Relaxed point defects in Ba2As2S5 (Pca21)

Each is one defect in a periodic cell, named by the atoms that it adds and removes. Nearby atoms may have rearranged, and its site needn't be the most stable one. Unless it was free, the lattice is the bulk crystal's, which may come from another functional.

One interstitial As atom (As17Ba16S40, charge +3), loosely relaxed in r2SCAN+rVV10:
73
Lattice="0 9.2544 0 0 0 11.9259 17.2683 0 0" pbc="T T T"
Ba 9.847 4.529 0.117
S 7.133 2.067 0.199
As 4.594 2.685 0.862
As 12.658 6.584 0.975
S 13.033 4.474 1.147
S 4.571 4.834 1.088
S 13.426 0.397 1.345
S 4.973 8.755 1.529
As 14.736 7.769 1.708
S 10.609 2.199 2.117
S 2.064 6.97 2.115
S 10.875 7.044 2.128
As 6.615 1.235 2.284
As 14.656 2.138 2.33
S 2.212 2.283 2.32
As 6.385 7.132 2.397
S 16.602 4.56 2.59
S 16.557 0.797 2.663
S 8.057 8.792 2.747
S 8.467 4.761 3.113
As 0.161 6.72 3.2
As 8.752 2.595 3.28
As 0.395 2.654 3.496
Ba 11.633 0.082 4.246
Ba 11.595 4.634 4.198
Ba 3.348 4.709 4.185
Ba 3.19 9.094 4.299
S 14.006 2.26 4.435
S 5.61 6.977 4.492
S 13.849 6.965 4.804
S 5.27 2.238 4.935
S 0.922 6.709 5.29
S 9.504 2.323 5.369
S 9.909 7.282 5.972
Ba 16.001 9.174 5.97
Ba 7.39 0.021 6.064
S 1.344 1.857 6.062
Ba 15.866 4.573 6.086
Ba 7.385 4.681 6.168
As 13.11 6.726 6.954
As 4.508 2.496 7.077
S 12.784 4.558 7.142
S 4.202 4.682 7.178
S 12.307 0.522 7.359
S 3.733 8.665 7.427
As 10.86 7.963 7.891
As 2.266 1.171 8.004
S 15.277 2.193 8.027
S 6.663 7.056 8.122
S 14.998 7.055 8.071
S 6.399 2.185 8.191
As 10.884 2.135 8.36
As 2.274 7.062 8.37
S 9.316 0.465 8.702
S 0.67 8.709 8.695
S 0.115 4.752 8.992
S 8.765 4.484 9.093
As 17.191 2.547 9.156
As 8.576 6.69 9.244
Ba 14.275 4.591 10.049
Ba 5.655 4.728 10.015
Ba 14.199 0.157 10.089
Ba 5.601 9.096 10.224
S 11.764 2.297 10.411
S 3.145 6.969 10.43
S 12.071 6.976 10.81
S 3.536 2.326 10.854
S 16.427 2.315 11.286
S 7.777 6.944 11.36
S 15.883 7.296 11.814
Ba 1.302 0.015 11.884
Ba 9.915 0 11.874
Ba 1.386 4.67 11.896

One interstitial As atom (As17Ba16S40, charge +2, atomic moments summing to 0.6 μB), loosely relaxed in r2SCAN+rVV10:
73
Lattice="0 9.2544 0 0 0 11.9259 17.2683 0 0" pbc="T T T"
Ba 9.889 4.541 0.123
S 7.197 2.031 0.172
As 4.477 2.71 0.926
As 12.707 6.617 0.947
S 13.042 4.474 1.135
S 4.547 4.853 1.108
S 13.46 0.368 1.363
S 4.96 8.781 1.521
As 14.899 7.829 1.786
S 10.623 2.188 2.111
S 2.096 6.99 2.13
S 10.882 7.024 2.112
As 6.616 1.261 2.235
As 14.864 1.997 2.319
S 2.107 2.3 2.252
As 6.362 7.158 2.403
S 16.619 4.693 2.626
S 16.454 0.364 2.661
S 8.042 8.802 2.742
S 8.485 4.754 3.111
As 0.182 6.817 3.217
As 8.767 2.587 3.273
As 0.361 2.891 3.495
Ba 11.652 4.608 4.135
Ba 11.676 0.072 4.212
Ba 3.3 4.703 4.191
Ba 3.138 9.139 4.283
S 14.095 2.228 4.405
S 5.578 7.002 4.492
S 13.863 6.951 4.805
S 5.255 2.247 4.925
S 0.924 6.735 5.31
S 9.528 2.319 5.36
S 9.916 7.286 5.938
Ba 7.398 0.027 6.046
Ba 16 9.189 5.959
S 1.327 1.879 6.083
Ba 15.886 4.563 6.096
Ba 7.392 4.685 6.154
As 13.117 6.716 6.946
As 4.497 2.502 7.07
S 12.789 4.548 7.121
S 4.21 4.691 7.18
S 12.309 0.504 7.354
S 3.714 8.681 7.422
As 10.862 7.944 7.866
As 2.239 1.19 8.015
S 15.26 2.182 8.061
S 14.997 7.049 8.073
S 6.659 7.06 8.125
S 6.393 2.184 8.178
As 10.885 2.114 8.357
As 2.267 7.081 8.369
S 9.315 0.455 8.7
S 0.663 8.723 8.704
S 0.108 4.742 9
S 8.757 4.482 9.096
As 17.174 2.54 9.182
As 8.571 6.688 9.252
Ba 5.655 4.707 10.041
Ba 14.176 0.111 10.123
Ba 14.249 4.598 10.069
Ba 5.593 9.117 10.23
S 11.764 2.275 10.406
S 3.14 6.984 10.427
S 12.013 6.934 10.758
S 3.489 2.338 10.888
S 16.4 2.331 11.308
S 7.756 6.936 11.361
S 15.931 7.278 11.811
Ba 1.244 0.011 11.922
Ba 1.345 4.716 11.909
Ba 9.927 9.226 11.881

S in place of one Ba atom (As16Ba15S41, charge +2), loosely relaxed in r2SCAN+rVV10:
72
Lattice="0 9.2544 0 0 0 11.9259 17.2683 0 0" pbc="T T T"
S 7.421 2.001 0.042
Ba 9.929 9.212 0.06
Ba 9.883 4.535 0.175
S 2.318 5.222 0.82
As 4.073 2.386 1.001
As 12.739 6.712 1.085
S 4.311 4.776 1.213
S 13.038 4.543 1.307
S 13.549 0.503 1.425
S 5.008 8.777 1.404
S 1.998 6.921 1.866
As 14.999 7.948 1.899
As 6.564 1.325 1.997
S 2.241 2.063 2.108
S 10.667 2.188 2.193
S 10.874 7.059 2.224
As 15.016 2.067 2.404
As 6.385 7.17 2.386
S 16.618 0.422 2.7
S 7.995 8.807 2.751
S 17.134 4.377 2.992
S 8.481 4.739 3.105
As 17.238 6.506 3.192
As 8.76 2.555 3.293
Ba 2.899 4.519 4.135
Ba 3.087 9.1 4.141
Ba 11.605 4.598 4.196
Ba 11.71 0.085 4.299
S 5.483 6.973 4.419
S 14.139 2.182 4.465
S 5.219 2.313 4.787
S 13.94 6.86 4.961
S 0.864 6.845 5.248
S 9.508 2.322 5.412
S 1.308 2.01 5.795
Ba 15.954 4.405 5.889
Ba 16.065 9.209 5.945
Ba 7.325 0.037 5.954
S 9.91 7.255 6.026
Ba 7.346 4.733 6.079
As 4.517 2.646 6.9
S 4.148 4.794 7.068
As 13.306 6.52 7.082
S 12.816 4.421 7.18
S 3.683 8.954 7.277
S 12.365 0.405 7.48
As 2.329 1.505 7.723
As 10.657 7.858 8.04
S 15.281 2.23 8.111
S 6.354 2.286 8.061
S 6.622 7.071 8.078
As 2.225 7.373 8.345
As 10.959 2.024 8.354
S 15.311 6.714 8.401
S 0.632 9.005 8.631
S 9.305 0.38 8.685
S 16.946 5.36 8.77
S 8.719 4.464 9.083
As 8.492 6.636 9.223
As 17.004 2.932 9.303
Ba 5.49 4.727 10.04
Ba 14.201 0.097 10.216
Ba 5.635 9.234 10.158
Ba 14.052 4.513 10.299
S 3.188 7.237 10.306
S 11.726 2.216 10.448
S 3.441 2.285 10.8
S 12.006 6.944 10.865
S 16.316 2.501 11.32
S 7.747 6.929 11.32
Ba 1.185 0.1 11.782
S 15.913 7.333 11.919

S in place of one Ba atom (As16Ba15S41, charge +4), loosely relaxed in r2SCAN+rVV10:
72
Lattice="0 9.2544 0 0 0 11.9259 17.2683 0 0" pbc="T T T"
S 7.432 2.098 0.023
Ba 1.459 9.092 0.025
S 0.285 4.12 0.102
Ba 9.948 4.568 0.092
As 3.926 2.822 0.948
As 12.776 6.694 1.002
S 13.137 4.544 1.227
S 3.924 5.192 1.297
S 13.662 0.457 1.438
S 2.088 6.163 1.363
S 4.788 8.903 1.42
As 15.021 7.866 1.776
As 6.7 1.502 2.037
S 10.672 2.234 2.1
S 2.178 2.252 2.109
S 10.926 7.071 2.135
As 6.166 7.307 2.276
As 15.184 1.976 2.456
S 7.893 8.874 2.649
S 16.711 0.304 2.79
S 8.475 4.804 3.008
As 0.192 6.206 2.987
As 8.786 2.654 3.181
S 17.161 4.101 3.301
Ba 3.021 9.16 4.096
Ba 11.743 0.118 4.2
Ba 11.67 4.647 4.16
Ba 2.987 4.531 4.276
S 5.409 7.027 4.366
S 14.233 2.23 4.469
S 5.213 2.296 4.871
S 13.899 6.948 4.882
S 0.897 6.844 5.023
S 9.435 2.339 5.289
Ba 7.345 0.025 5.945
S 1.328 1.995 5.869
S 9.939 7.31 5.897
Ba 15.906 4.584 6.041
Ba 7.367 4.777 6.009
Ba 16.047 9.208 5.957
As 4.591 2.656 6.999
As 13.203 6.655 7.016
S 12.844 4.486 7.179
S 4.205 4.79 7.199
S 3.707 8.795 7.244
S 12.316 0.478 7.361
As 2.33 1.351 7.733
As 10.819 7.932 7.843
S 15.12 6.968 8.14
S 6.611 7.072 8.083
S 6.417 2.283 8.153
As 10.885 2.105 8.329
S 15.608 2.36 8.28
As 2.296 7.25 8.358
S 9.302 0.439 8.64
S 0.733 8.936 8.705
S 8.716 4.473 9.002
As 8.463 6.638 9.239
As 0.196 2.599 9.414
Ba 14.083 0.08 10.094
S 0.212 4.88 10.084
Ba 5.639 0.005 10.232
Ba 14.183 4.643 10.181
Ba 5.553 4.709 10.167
S 3.307 7.098 10.281
S 11.762 2.282 10.378
S 3.311 2.375 10.793
S 12.032 6.952 10.797
S 7.734 6.923 11.344
S 16.534 2.322 11.556
S 15.95 7.469 11.745
Ba 9.917 9.248 11.892

S in place of one Ba atom (As16Ba15S41, charge -2), loosely relaxed in r2SCAN+rVV10:
72
Lattice="0 9.2544 0 0 0 11.9259 17.2683 0 0" pbc="T T T"
Ba 1.312 4.866 0.001
Ba 9.884 9.232 0.034
Ba 9.927 4.583 0.165
S 15.798 6.909 0.313
As 4.079 2.597 0.924
S 4.564 4.737 1.149
As 12.768 6.736 1.093
S 13.024 4.534 1.213
S 4.963 8.789 1.383
S 13.611 0.442 1.54
As 6.298 1.411 1.799
S 2.251 2.305 2.068
S 1.977 7.053 2.132
S 10.615 2.213 2.168
S 10.849 7.072 2.18
As 15.164 7.941 2.335
As 15.014 2.072 2.417
As 6.431 7.227 2.396
S 16.629 0.405 2.728
S 7.969 8.872 2.75
S 17.125 4.47 3.139
S 8.549 4.802 3.147
As 8.703 2.59 3.31
As 0.133 6.648 3.268
Ba 3.046 4.664 4.069
Ba 3.011 9.234 4.079
Ba 11.681 0.123 4.249
Ba 11.642 4.623 4.163
S 5.494 7.049 4.427
S 14.146 2.254 4.489
S 5.306 2.324 4.739
S 13.828 6.974 4.928
S 9.552 2.363 5.413
S 0.868 6.929 5.374
Ba 7.352 0.054 5.938
S 1.258 1.98 5.902
S 9.924 7.322 5.982
Ba 16.005 9.215 6.02
Ba 15.988 4.508 6.145
Ba 7.345 4.735 6.094
As 4.523 2.549 6.876
S 4.258 4.734 7.04
As 13.109 6.697 7.067
S 12.802 4.52 7.175
S 3.757 8.821 7.249
S 12.349 0.466 7.44
As 2.17 1.287 7.854
As 10.841 7.945 7.941
S 6.401 2.224 8.04
S 6.658 7.097 8.092
S 15.257 2.132 8.163
S 15.002 7.021 8.169
As 2.408 7.122 8.216
As 10.937 2.09 8.411
S 0.808 8.788 8.536
S 9.318 0.478 8.719
S 0.156 4.703 8.983
S 8.788 4.526 9.07
As 8.546 6.725 9.239
As 17.18 2.518 9.319
Ba 14.247 4.559 10.136
Ba 5.64 4.654 10.051
Ba 5.431 9.199 10.134
S 3.286 6.897 10.227
Ba 14.39 0.042 10.356
S 11.795 2.241 10.474
S 3.431 2.408 10.73
S 12.038 6.98 10.864
S 17.112 7.938 11.11
S 7.728 6.946 11.334
S 16.36 2.501 11.399
S 7.328 1.97 11.81

S in place of one Ba atom (As16Ba15S41, charge -4), loosely relaxed in r2SCAN+rVV10:
72
Lattice="0 9.2544 0 0 0 11.9259 17.2683 0 0" pbc="T T T"
Ba 9.868 9.217 0.018
Ba 9.92 4.59 0.19
S 15.704 6.089 0.195
As 4.123 2.606 0.968
As 12.838 6.75 1.01
S 12.961 4.526 1.177
S 4.638 4.737 1.186
S 4.976 8.802 1.442
S 13.654 0.614 1.539
As 6.328 1.416 1.878
S 2.288 2.326 2.098
S 2.13 7.057 2.111
S 10.884 7.103 2.135
S 10.599 2.205 2.195
As 15.455 8.061 2.193
As 15.043 2.181 2.46
As 6.437 7.244 2.461
S 7.977 8.889 2.804
S 16.715 0.677 3.03
S 17.248 4.525 3.189
S 8.545 4.809 3.171
As 0.253 6.71 3.191
As 8.712 2.594 3.349
S 14.352 7.311 4.045
Ba 3.009 0.014 4.14
Ba 3.098 4.698 4.098
Ba 11.672 4.693 4.114
Ba 11.796 0.097 4.206
S 14.089 2.406 4.499
S 5.515 7.087 4.506
S 5.31 2.326 4.8
S 0.891 7.021 5.334
S 9.588 2.388 5.435
S 9.955 7.262 5.9
Ba 15.964 0.002 6.017
Ba 7.442 0.07 6.032
S 1.222 2.007 5.973
Ba 15.953 4.574 6.088
Ba 7.387 4.749 6.156
As 13.019 6.604 6.765
As 4.473 2.571 6.926
S 12.646 4.451 7.141
S 4.26 4.774 7.072
S 3.685 8.825 7.337
S 12.272 0.394 7.449
As 11.078 7.727 7.833
As 2.044 1.327 7.964
S 14.841 6.994 8.013
S 15.176 2.141 8.109
S 6.359 2.237 8.068
S 6.672 7.111 8.143
As 2.333 7.17 8.294
As 10.77 2.017 8.493
S 0.711 8.829 8.653
S 9.113 0.611 8.883
S 0.121 4.691 8.906
S 8.752 4.528 9.139
As 17.111 2.521 9.213
As 8.559 6.757 9.341
Ba 14.117 4.5 10.035
Ba 5.646 4.677 10.075
Ba 5.468 9.199 10.173
S 3.264 6.913 10.285
Ba 14.387 9.188 10.348
S 11.766 2.188 10.509
S 3.467 2.413 10.769
S 11.979 6.963 10.804
S 16.86 7.55 11.235
S 16.392 2.349 11.291
S 7.645 6.924 11.429
S 7.334 1.972 11.885
Ba 1.274 4.828 11.9

S in place of one Ba atom (As16Ba15S41, charge +3, atomic moments summing to 0.7 μB), loosely relaxed in r2SCAN+rVV10:
72
Lattice="0 9.2544 0 0 0 11.9259 17.2683 0 0" pbc="T T T"
S 7.461 2.08 0.025
S 0.232 4.106 0.025
Ba 1.447 9.08 0.032
Ba 9.941 4.573 0.079
As 3.914 2.822 0.912
As 12.79 6.688 1.03
S 13.173 4.55 1.251
S 3.925 5.206 1.27
S 13.664 0.465 1.448
S 2.094 6.173 1.357
S 4.784 8.881 1.406
As 14.996 7.863 1.802
As 6.728 1.509 2.05
S 10.692 2.237 2.125
S 2.151 2.286 2.065
S 10.943 7.067 2.163
As 6.15 7.289 2.274
As 15.194 1.987 2.471
S 7.904 8.872 2.655
S 16.728 0.333 2.813
S 8.476 4.792 3.032
As 0.193 6.255 3.014
As 8.802 2.647 3.2
S 17.135 4.153 3.282
Ba 2.995 9.173 4.042
Ba 2.986 4.538 4.243
Ba 11.695 4.643 4.192
Ba 11.76 0.111 4.25
S 5.378 7.031 4.367
S 14.252 2.238 4.486
S 5.183 2.274 4.834
S 13.939 6.944 4.888
S 0.93 6.843 5.055
S 9.422 2.323 5.309
S 1.364 2.043 5.84
Ba 7.315 9.248 5.938
Ba 7.343 4.772 6.046
S 9.919 7.307 5.963
Ba 16.074 9.222 5.968
Ba 15.949 4.598 6.068
As 4.556 2.611 6.944
As 13.22 6.666 7.033
S 12.904 4.479 7.177
S 4.128 4.729 7.177
S 3.631 8.764 7.199
S 12.353 0.508 7.384
As 2.467 1.422 7.667
As 10.741 7.951 7.939
S 6.371 2.236 8.087
S 15.159 6.97 8.138
S 6.589 7.079 8.095
As 10.953 2.132 8.319
S 15.558 2.328 8.262
As 2.158 7.325 8.416
S 9.32 0.477 8.641
S 0.585 8.941 8.82
S 8.718 4.506 9.021
As 8.509 6.693 9.188
As 0.172 2.445 9.365
S 0.244 4.828 10.024
Ba 14.124 0.059 10.089
Ba 5.574 4.71 10.094
Ba 14.212 4.651 10.189
Ba 5.629 9.244 10.232
S 3.269 7.114 10.282
S 11.802 2.29 10.387
S 3.304 2.361 10.757
S 12.064 6.956 10.826
S 7.761 6.95 11.306
S 16.528 2.28 11.533
S 15.947 7.434 11.787
Ba 9.935 9.244 11.906

S in place of one Ba atom (As16Ba15S41, charge -1, atomic moments summing to 0.7 μB), loosely relaxed in r2SCAN+rVV10:
72
Lattice="0 9.2544 0 0 0 11.9259 17.2683 0 0" pbc="T T T"
Ba 1.376 4.678 0.041
Ba 9.882 9.242 0.01
Ba 9.925 4.587 0.13
S 15.87 7.113 0.216
As 4.122 2.551 0.963
As 12.802 6.747 1.018
S 13.081 4.566 1.183
S 4.574 4.707 1.189
S 4.984 8.753 1.409
S 13.572 0.554 1.478
As 6.364 1.354 1.843
S 2.273 2.262 2.093
S 1.949 7.029 2.081
S 10.923 7.092 2.141
S 10.634 2.237 2.151
As 15.019 8.091 2.221
As 15.019 2.173 2.431
As 6.443 7.186 2.401
S 16.584 0.469 2.739
S 7.997 8.844 2.751
S 17.129 4.461 3.117
S 8.564 4.817 3.132
As 0.087 6.658 3.237
As 8.716 2.603 3.283
Ba 3.048 4.647 4.092
Ba 3.019 9.191 4.096
Ba 11.656 4.651 4.158
Ba 11.67 0.142 4.254
S 5.504 7.024 4.434
S 14.129 2.301 4.483
S 5.258 2.285 4.791
S 13.846 7.003 4.888
S 0.887 6.932 5.33
S 9.542 2.367 5.391
Ba 7.353 0.041 5.941
S 1.25 1.953 5.927
S 9.914 7.316 5.964
Ba 16.009 9.218 5.994
Ba 15.998 4.549 6.118
Ba 7.318 4.703 6.088
As 4.487 2.52 6.928
As 13.113 6.726 7.031
S 12.81 4.549 7.146
S 4.207 4.7 7.085
S 3.682 8.77 7.298
S 12.339 0.482 7.428
As 2.158 1.268 7.879
As 10.813 7.947 7.922
S 6.375 2.191 8.065
S 15.255 2.172 8.11
S 6.639 7.069 8.092
S 15.008 7.054 8.144
As 2.314 7.092 8.272
As 10.921 2.101 8.373
S 0.71 8.76 8.618
S 9.311 0.477 8.697
S 0.106 4.734 9.041
S 8.779 4.509 9.053
As 8.542 6.707 9.217
As 17.158 2.531 9.305
Ba 5.634 4.625 10.09
Ba 14.224 4.569 10.085
Ba 5.428 9.162 10.166
Ba 14.307 0.124 10.255
S 3.246 6.863 10.266
S 11.786 2.248 10.442
S 3.438 2.363 10.766
S 12.058 6.998 10.811
S 7.749 6.943 11.319
S 16.296 2.431 11.368
S 0.336 7.909 11.57
S 7.351 1.946 11.84

S in place of one Ba atom (As16Ba15S41, charge -3, atomic moments summing to 0.6 μB), relaxed in r2SCAN+rVV10:
72
Lattice="0 9.2544 0 0 0 11.9259 17.2683 0 0" pbc="T T T"
S 15.796 6.471 0.017
Ba 9.843 9.23 0.025
Ba 9.923 4.586 0.185
As 4.074 2.591 0.941
As 12.803 6.761 1.048
S 13.039 4.549 1.208
S 4.541 4.732 1.158
S 4.953 8.783 1.404
S 13.634 0.508 1.601
As 6.261 1.414 1.836
S 2.249 2.298 2.088
S 2.021 7.069 2.105
S 10.595 2.217 2.202
S 10.885 7.097 2.163
As 6.433 7.233 2.439
As 15.282 7.964 2.391
As 15.014 2.117 2.464
S 7.96 8.867 2.797
S 16.654 0.511 2.944
S 17.159 4.518 3.138
S 8.557 4.824 3.173
As 0.191 6.688 3.246
As 8.694 2.604 3.351
Ba 3.066 4.677 4.069
Ba 3.023 9.236 4.121
Ba 11.672 4.687 4.164
Ba 11.724 0.122 4.265
S 14.212 7.261 4.279
S 14.116 2.353 4.514
S 5.491 7.066 4.472
S 5.306 2.324 4.761
S 9.576 2.399 5.44
S 0.89 6.97 5.361
S 1.229 2.028 5.912
Ba 7.438 0.061 6.005
S 9.994 7.243 5.955
Ba 15.974 9.243 6.038
Ba 15.977 4.553 6.119
Ba 7.371 4.752 6.137
As 4.483 2.581 6.878
As 13.062 6.6 6.872
S 4.235 4.775 7.037
S 12.719 4.436 7.185
S 3.74 8.848 7.288
S 12.317 0.395 7.479
As 2.116 1.331 7.882
As 11.089 7.748 7.885
S 6.358 2.246 8.03
S 15.226 2.139 8.149
S 14.894 6.998 8.097
S 6.669 7.106 8.117
As 2.401 7.153 8.217
As 10.808 2.034 8.502
S 0.769 8.815 8.532
S 9.146 0.628 8.876
S 0.161 4.703 8.937
S 8.747 4.518 9.128
As 17.16 2.523 9.254
As 8.556 6.745 9.318
Ba 14.151 4.495 10.067
Ba 5.628 4.669 10.064
Ba 5.49 9.204 10.147
S 3.281 6.915 10.223
Ba 14.374 9.21 10.367
S 11.783 2.186 10.535
S 3.447 2.396 10.738
S 11.985 6.968 10.849
S 17.078 7.758 11.098
S 16.383 2.432 11.334
S 7.646 6.92 11.405
S 7.31 1.989 11.874
Ba 1.309 4.819 11.914

S in place of one As atom (As15Ba16S41, charge +1), loosely relaxed in r2SCAN+rVV10:
72
Lattice="0 9.2544 0 0 0 11.9259 17.2683 0 0" pbc="T T T"
Ba 9.954 4.575 0.106
Ba 1.174 4.746 0.112
S 4.007 2.566 0.917
As 12.789 6.725 1.013
S 4.394 4.537 1.146
S 13.113 4.562 1.184
S 13.63 0.501 1.413
S 4.917 8.815 1.452
As 15.061 7.937 1.906
As 6.559 1.348 1.979
S 2.311 2.211 2.012
S 10.651 2.211 2.109
S 2.039 7.021 2.142
S 10.906 7.071 2.134
As 15.067 2.113 2.394
As 6.286 7.188 2.357
S 16.659 0.461 2.721
S 7.924 8.841 2.702
S 17.201 4.439 3.134
S 8.512 4.77 3.072
As 8.752 2.588 3.227
As 0.118 6.654 3.274
Ba 11.668 4.629 4.139
Ba 11.733 0.119 4.211
Ba 3.009 4.623 4.203
Ba 3.055 9.14 4.225
S 14.168 2.266 4.438
S 5.484 6.986 4.434
S 5.227 2.278 4.843
S 13.875 6.967 4.819
S 9.502 2.322 5.331
S 0.913 6.906 5.379
S 9.907 7.318 5.915
Ba 16.008 9.219 5.944
Ba 7.359 0.021 5.983
S 1.297 1.949 5.971
Ba 15.952 4.57 6.088
Ba 7.347 4.687 6.08
As 4.486 2.52 6.979
As 13.117 6.733 6.951
S 12.788 4.566 7.132
S 4.189 4.696 7.162
S 12.311 0.51 7.371
S 3.691 8.743 7.393
As 2.219 1.29 7.905
As 10.846 7.953 7.853
S 6.36 2.181 8.117
S 15.256 2.204 8.081
S 6.628 7.035 8.104
S 14.993 7.064 8.086
As 10.877 2.118 8.348
As 2.262 7.126 8.36
S 9.299 0.459 8.677
S 0.677 8.789 8.676
S 8.745 4.478 9.062
S 0.092 4.772 9.054
As 17.167 2.566 9.205
As 8.553 6.681 9.22
Ba 5.652 4.637 10.084
Ba 14.226 4.614 10.089
Ba 14.198 0.113 10.162
Ba 5.582 9.12 10.201
S 11.759 2.272 10.402
S 3.13 6.97 10.425
S 12.049 6.978 10.807
S 3.378 2.314 10.865
S 16.379 2.321 11.315
S 7.742 6.913 11.332
S 7.353 1.971 11.921
S 15.978 7.277 11.886
Ba 1.226 9.221 11.897
Ba 9.915 9.227 11.887

Ba in place of one S atom (As16Ba17S39, charge +2), loosely relaxed in r2SCAN+rVV10:
72
Lattice="0 9.2544 0 0 0 11.9259 17.2683 0 0" pbc="T T T"
S 15.907 7.245 0.008
Ba 9.898 0.013 0.101
Ba 1.174 9.081 0.066
Ba 10.04 4.567 0.219
S 3.929 4.491 0.415
As 3.872 2.263 0.47
Ba 0.551 4.612 0.591
As 12.788 6.715 1.077
S 13.209 4.564 1.257
S 4.953 8.745 1.336
S 13.637 0.485 1.497
As 6 1.522 1.67
S 2.251 2.059 1.986
As 14.986 7.903 1.964
S 10.67 2.213 2.178
S 1.981 6.906 2.182
S 10.935 7.052 2.202
As 6.506 7.196 2.422
As 15.108 2.052 2.515
S 16.644 0.365 2.819
S 7.998 8.785 2.783
S 8.571 4.793 3.104
As 8.719 2.562 3.279
S 17.254 4.354 3.51
As 0.131 6.608 3.479
Ba 3.196 4.574 3.989
Ba 3.117 9.086 4.141
Ba 11.677 4.594 4.174
Ba 11.711 0.121 4.251
S 5.535 6.959 4.442
S 14.194 2.236 4.537
S 5.33 2.227 4.778
S 13.91 6.94 4.876
S 9.571 2.342 5.395
S 1.039 6.888 5.502
Ba 7.465 9.247 5.917
S 1.34 1.95 5.974
S 9.986 7.301 5.984
Ba 16.015 9.174 5.981
Ba 7.538 4.734 6.066
Ba 15.893 4.577 6.251
As 4.614 2.512 6.867
S 4.393 4.736 7.002
As 13.132 6.735 6.998
S 12.757 4.568 7.177
S 3.757 8.755 7.336
S 12.354 0.544 7.388
As 2.284 1.223 7.822
As 10.907 7.989 7.912
S 15.221 2.135 8.14
S 6.393 2.175 8.124
S 6.766 7.003 8.115
S 14.997 7.048 8.169
As 2.284 7.232 8.317
As 10.91 2.12 8.39
S 9.335 0.466 8.713
S 0.711 8.835 8.671
S 9.084 4.559 9.037
As 8.717 6.741 9.225
As 17.032 2.493 9.338
S 17.133 4.768 9.327
Ba 2.745 4.032 9.452
Ba 14.038 4.571 10.12
Ba 14.085 0.038 10.215
Ba 6.247 4.616 10.179
Ba 5.713 9.042 10.166
S 3.164 7.034 10.357
S 11.759 2.241 10.471
S 12.011 6.955 10.883
S 7.899 6.939 11.349
S 16.252 2.114 11.39
S 7.291 1.996 11.809

Ba in place of one S atom (As16Ba17S39, charge +4), loosely relaxed in r2SCAN+rVV10:
72
Lattice="0 9.2544 0 0 0 11.9259 17.2683 0 0" pbc="T T T"
S 15.995 7.347 0.014
S 7.595 2.093 0.071
Ba 1.29 9.223 0.129
Ba 10.078 4.583 0.165
Ba 0.564 4.714 0.453
As 12.825 6.746 1.061
As 4.188 2.321 1.161
S 13.248 4.591 1.244
S 4.568 9.17 1.333
S 13.689 0.517 1.511
As 15.083 7.953 1.972
As 6.988 1.609 2.145
S 10.787 2.195 2.116
S 2.232 2.418 2.122
S 2.063 6.868 2.209
S 10.949 7.054 2.197
As 6.008 7.51 2.322
As 15.131 2.096 2.52
S 7.894 8.814 2.645
S 16.698 0.404 2.841
S 8.575 4.786 3.079
As 8.972 2.667 3.229
S 17.197 4.382 3.448
As 0.163 6.604 3.461
Ba 11.816 4.64 4.136
Ba 11.818 0.076 4.242
Ba 2.905 9.214 4.217
Ba 3.082 4.651 4.252
S 5.422 7.116 4.386
S 14.199 2.249 4.539
S 5.294 2.161 4.791
S 13.939 6.957 4.866
S 9.544 2.233 5.301
S 0.993 6.867 5.55
S 9.974 7.292 5.917
Ba 7.424 9.189 5.997
Ba 15.993 9.19 6.011
S 1.3 2.072 6.101
Ba 15.828 4.57 6.224
Ba 7.717 4.736 6.178
As 4.727 2.526 6.915
S 4.691 4.788 6.961
As 13.119 6.745 6.977
S 12.693 4.587 7.147
S 12.306 0.516 7.39
S 3.741 8.798 7.407
As 2.216 1.211 7.937
As 10.902 7.948 7.865
S 15.153 2.119 8.146
S 6.563 2.152 8.076
S 6.723 7.003 8.195
S 14.954 7.063 8.164
As 10.861 2.089 8.396
As 2.303 7.29 8.392
S 9.309 0.422 8.707
Ba 2.442 4.192 8.777
S 0.701 8.849 8.759
S 8.966 4.525 9.135
S 16.917 4.811 9.313
As 8.648 6.721 9.335
As 16.943 2.527 9.359
Ba 13.935 4.538 10.089
Ba 14.102 0.043 10.236
Ba 6.069 4.528 10.223
Ba 5.735 9.143 10.229
S 3.165 6.889 10.438
S 11.724 2.213 10.458
S 3.555 2.275 10.929
S 12.02 6.955 10.863
S 16.239 2.145 11.424
S 7.791 6.897 11.447
Ba 9.976 9.188 11.921

Ba in place of one S atom (As16Ba17S39, charge -2), loosely relaxed in r2SCAN+rVV10:
72
Lattice="0 9.2544 0 0 0 11.9259 17.2683 0 0" pbc="T T T"
Ba 0.986 9.049 0.023
Ba 9.868 0.042 0.098
Ba 10.035 4.508 0.199
As 4.102 2.27 0.539
S 4.057 4.519 0.501
Ba 0.607 4.744 0.491
As 12.874 6.702 1.11
S 13.189 4.531 1.252
S 4.961 8.674 1.449
S 13.629 0.505 1.59
S 2.301 2.04 1.845
As 6.183 1.492 1.898
S 10.753 2.192 2.238
S 2.047 6.987 2.191
S 10.978 7.046 2.188
As 15.035 7.907 2.161
As 15.09 2.069 2.544
As 6.504 7.19 2.465
S 16.726 0.52 2.929
S 8.123 8.648 2.893
S 8.632 4.771 3.14
As 8.769 2.536 3.272
S 0.019 4.402 3.434
As 0.174 6.662 3.423
Ba 3.246 4.542 3.91
S 5.504 2.235 4.093
Ba 11.717 4.632 4.2
S 14.201 7.187 4.218
Ba 3.147 9.213 4.155
Ba 11.731 0.048 4.302
S 5.509 6.973 4.499
S 14.164 2.286 4.578
S 9.55 2.33 5.418
S 1.015 6.934 5.473
Ba 7.422 0.023 5.966
S 9.932 7.235 6.018
Ba 16.013 9.186 5.999
S 1.316 2.009 6.052
Ba 7.455 4.723 6.067
Ba 15.897 4.572 6.201
As 4.408 2.527 6.775
As 12.954 6.51 6.832
S 4.211 4.756 6.997
S 12.663 4.347 7.261
S 3.655 8.795 7.437
S 12.28 0.387 7.472
As 2.416 1.382 7.895
As 11.088 7.726 7.914
S 14.809 6.996 7.994
S 15.193 2.137 8.149
S 6.206 2.187 8.063
S 6.65 7.005 8.167
As 2.085 7.288 8.442
As 10.755 2.006 8.497
S 0.424 8.671 8.782
S 9.095 0.592 8.875
S 9.088 4.625 8.979
S 17.2 4.716 9.194
As 8.654 6.816 9.237
As 17.038 2.447 9.336
Ba 2.825 4.13 9.5
Ba 14.101 4.623 10.106
Ba 6.297 4.538 10.2
Ba 14.184 9.196 10.236
Ba 5.791 9.153 10.275
S 11.781 2.183 10.509
S 3.082 7.115 10.453
S 12.043 6.971 10.934
S 16.172 2.24 11.417
S 7.852 6.903 11.41
S 7.509 2.227 11.746
S 15.978 6.991 11.657
